Relaxed structures from a DFT study of PF adsorbed on Mo/N-terminated β-Mo2N(001)

They can include metastable forms and reference structures, such as a clean host or a free molecule. Learned potentials proposed many of the starting structures, and made any amorphous part.

A slab (FMo72N36P), relaxed in rev-vdW-DF2 with the first 72 atoms held:
110
Lattice="12.0037 0 0 -3.0009 9.0027 0 0 0 27.5" pbc="T T F"
Mo 1.511 1.5 6
Mo 7.512 1.5 6
Mo -1.49 4.501 6
Mo 4.511 4.501 6
Mo 1.51 7.502 6
Mo 7.512 7.502 6
N 0.01 0 6.094
N 6.012 0 6.094
N 3.011 3.001 6.094
N 9.013 3.001 6.094
N 0.01 6.002 6.094
N 6.012 6.002 6.094
Mo 4.511 1.5 6.189
Mo 10.513 1.5 6.189
Mo 1.511 4.501 6.189
Mo 7.512 4.501 6.189
Mo -1.49 7.502 6.189
Mo 4.511 7.502 6.189
Mo 3.011 0 7.997
Mo 9.013 0 7.997
Mo 0.01 3.001 7.997
Mo 6.012 3.001 7.997
Mo 3.011 6.002 7.997
Mo 9.013 6.002 7.997
N 1.511 1.5 8.091
N 7.512 1.5 8.091
N -1.49 4.501 8.091
N 4.511 4.501 8.091
N 1.51 7.502 8.091
N 7.512 7.502 8.091
Mo 0.01 0 8.185
Mo 6.012 0 8.185
Mo 3.011 3.001 8.185
Mo 9.013 3.001 8.185
Mo 0.01 6.002 8.185
Mo 6.012 6.002 8.185
Mo 4.511 1.5 9.993
Mo 10.513 1.5 9.993
Mo 1.511 4.501 9.993
Mo 7.512 4.501 9.993
Mo -1.49 7.502 9.993
Mo 4.511 7.502 9.993
N 3.011 0 10.088
N 9.013 0 10.088
N 0.01 3.001 10.088
N 6.012 3.001 10.088
N 3.011 6.002 10.088
N 9.013 6.002 10.088
Mo 1.511 1.5 10.182
Mo 7.512 1.5 10.182
Mo -1.49 4.501 10.182
Mo 4.511 4.501 10.182
Mo 1.51 7.502 10.182
Mo 7.512 7.502 10.182
Mo 0.01 0 11.99
Mo 6.012 0 11.99
Mo 3.011 3.001 11.99
Mo 9.013 3.001 11.99
Mo 0.01 6.002 11.99
Mo 6.012 6.002 11.99
N 4.511 1.5 12.084
N 10.513 1.5 12.084
N 1.511 4.501 12.084
N 7.512 4.501 12.084
N -1.49 7.502 12.084
N 4.511 7.502 12.084
Mo 3.011 0 12.178
Mo 9.013 0 12.178
Mo 0.01 3.001 12.178
Mo 6.012 3.001 12.178
Mo 3.011 6.002 12.178
Mo 9.013 6.002 12.178
N 6.009 0.004 14.058
N 3.012 2.998 14.057
N 9.005 3.007 14.056
Mo -1.487 4.481 14.15
N 0.025 5.987 14.055
N 5.996 6.018 14.055
N -2.984 8.997 14.056
Mo 1.501 1.495 14.151
Mo 7.52 1.507 14.152
Mo 10.513 1.5 14.223
Mo 4.498 4.514 14.163
Mo -1.49 7.489 14.25
Mo 1.523 7.49 14.163
Mo 7.508 7.524 14.15
Mo 4.511 1.501 14.268
Mo 1.55 4.532 14.253
Mo 7.511 4.515 14.25
Mo 4.471 7.473 14.253
Mo 6.012 3.017 15.981
Mo 0.004 6.032 16.048
Mo 3.011 6.002 15.989
Mo 6.016 5.973 16.048
Mo 9.013 6.002 15.983
Mo 0.009 8.987 15.981
Mo 9.071 0.068 16.058
Mo 11.953 0.053 16.098
Mo -0.049 2.933 16.058
Mo 9.073 2.947 16.098
Mo 3.03 3.009 16.053
Mo 2.991 8.995 16.053
N 1.58 1.483 16.275
N 7.443 1.518 16.276
N 4.5 4.515 16.348
N -1.488 4.555 16.277
N 7.509 7.448 16.277
N 1.522 7.488 16.348
P 10.513 1.5 17.515
F 10.514 1.5 19.156

A slab (FMo72N36P), relaxed in rev-vdW-DF2 with the first 72 atoms held:
110
Lattice="12.0037 0 0 -3.0009 9.0027 0 0 0 27.5" pbc="T T F"
Mo 1.511 1.5 6
Mo 7.512 1.5 6
Mo -1.49 4.501 6
Mo 4.511 4.501 6
Mo 1.51 7.502 6
Mo 7.512 7.502 6
N 0.01 0 6.094
N 6.012 0 6.094
N 3.011 3.001 6.094
N 9.013 3.001 6.094
N 0.01 6.002 6.094
N 6.012 6.002 6.094
Mo 4.511 1.5 6.189
Mo 10.513 1.5 6.189
Mo 1.511 4.501 6.189
Mo 7.512 4.501 6.189
Mo -1.49 7.502 6.189
Mo 4.511 7.502 6.189
Mo 3.011 0 7.997
Mo 9.013 0 7.997
Mo 0.01 3.001 7.997
Mo 6.012 3.001 7.997
Mo 3.011 6.002 7.997
Mo 9.013 6.002 7.997
N 1.511 1.5 8.091
N 7.512 1.5 8.091
N -1.49 4.501 8.091
N 4.511 4.501 8.091
N 1.51 7.502 8.091
N 7.512 7.502 8.091
Mo 0.01 0 8.185
Mo 6.012 0 8.185
Mo 3.011 3.001 8.185
Mo 9.013 3.001 8.185
Mo 0.01 6.002 8.185
Mo 6.012 6.002 8.185
Mo 4.511 1.5 9.993
Mo 10.513 1.5 9.993
Mo 1.511 4.501 9.993
Mo 7.512 4.501 9.993
Mo -1.49 7.502 9.993
Mo 4.511 7.502 9.993
N 3.011 0 10.088
N 9.013 0 10.088
N 0.01 3.001 10.088
N 6.012 3.001 10.088
N 3.011 6.002 10.088
N 9.013 6.002 10.088
Mo 1.511 1.5 10.182
Mo 7.512 1.5 10.182
Mo -1.49 4.501 10.182
Mo 4.511 4.501 10.182
Mo 1.51 7.502 10.182
Mo 7.512 7.502 10.182
Mo 0.01 0 11.99
Mo 6.012 0 11.99
Mo 3.011 3.001 11.99
Mo 9.013 3.001 11.99
Mo 0.01 6.002 11.99
Mo 6.012 6.002 11.99
N 4.511 1.5 12.084
N 10.513 1.5 12.084
N 1.511 4.501 12.084
N 7.512 4.501 12.084
N -1.49 7.502 12.084
N 4.511 7.502 12.084
Mo 3.011 0 12.178
Mo 9.013 0 12.178
Mo 0.01 3.001 12.178
Mo 6.012 3.001 12.178
Mo 3.011 6.002 12.178
Mo 9.013 6.002 12.178
N 0.028 5.987 14.049
N 6.009 0.004 14.056
N 3.011 2.997 14.061
N 9.014 3 14.07
Mo -1.475 4.465 14.142
N 5.999 6.019 14.051
N -2.977 8.989 14.059
Mo 1.508 1.488 14.161
Mo 7.539 1.497 14.156
Mo 10.51 1.503 14.199
Mo 4.506 4.503 14.161
Mo -1.492 7.475 14.247
Mo 1.529 7.487 14.152
Mo 7.517 7.517 14.156
Mo 4.517 1.513 14.274
Mo 1.544 4.532 14.251
Mo 7.495 4.527 14.259
Mo 4.469 7.48 14.252
Mo 6.003 3.01 15.967
Mo 0.01 6.045 16.044
Mo 3.009 5.998 15.984
Mo 5.98 6.011 16.041
Mo 9.016 6.007 15.965
Mo 0.009 8.99 15.976
Mo 9.086 0.09 16.055
Mo 11.944 0.07 16.083
Mo -0.068 2.922 16.05
Mo 3.007 3.023 16.055
Mo 2.978 8.989 16.055
Mo 9.009 3.006 16.162
N 1.58 1.481 16.298
N 7.442 1.496 16.267
N 4.5 4.514 16.349
N -1.467 4.552 16.255
N 7.513 7.444 16.296
N 1.521 7.489 16.345
P 10.553 1.463 17.541
F 8.377 3.667 17.911
